Relaxed crystal structures

MoRe3 (Fm-3m), relaxed in r2SCAN:
{"group": "Fm-3m", "cell": {"a": 6.216}, "sites": [["Re", "4a", 0, 0, 0], ["Re", "8c", 0.25, 0.25, 0.25], ["Mo", "4b", 0.5, 0.5, 0.5]]}

Nb3Mo (Pm-3m), relaxed in r2SCAN:
{"group": "Pm-3m", "cell": {"a": 4.156}, "sites": [["Mo", "1a", 0, 0, 0], ["Nb", "3c", 0, 0.5, 0.5]]}

MoOs3 (Pm-3m), relaxed in r2SCAN:
{"group": "Pm-3m", "cell": {"a": 3.863}, "sites": [["Mo", "1a", 0, 0, 0], ["Os", "3c", 0, 0.5, 0.5]]}
